Relaxed surfaces of TiNb2C3 (P-3m1)

Miller indices refer to the conventional cell with roughly a = 3.1 Å, c = 7.7 Å. A slab's termination, or an adsorbate's site, needn't be the most stable one. Unless it was free, the lattice is the bulk crystal's, which may come from another functional.

A (01-12) slab (15 C, 10 Nb and 5 Ti atoms), relaxed in r2SCAN:
30
Lattice="3.138 0 0 0 9.3978 0 0 0 23.6938" pbc="T T F"
C 0 3.116 7.354
C 0 6.306 7.388
C 0 9.375 7.434
Nb 1.569 1.53 7.548
Nb 1.569 4.715 7.517
Ti 1.569 7.849 7.552
C 1.569 1.532 9.618
C 1.569 4.7 9.586
Nb 0 6.283 9.647
C 1.569 7.87 9.616
Nb 0 3.133 9.661
Ti 0 9.385 9.697
C 0 0.047 11.824
Ti 1.569 1.572 11.847
Nb 1.569 4.688 11.807
C 0 6.271 11.847
C 0 3.096 11.87
Nb 1.569 7.854 11.887
Nb 0 0.01 14.033
Ti 0 3.156 13.997
Nb 0 6.259 14.046
C 1.569 1.611 14.076
C 1.569 4.671 14.078
C 1.569 7.841 14.108
Nb 1.569 1.614 16.146
Ti 1.569 4.692 16.142
Nb 1.569 7.826 16.177
C 0 0.028 16.34
C 0 3.167 16.259
C 0 6.235 16.306
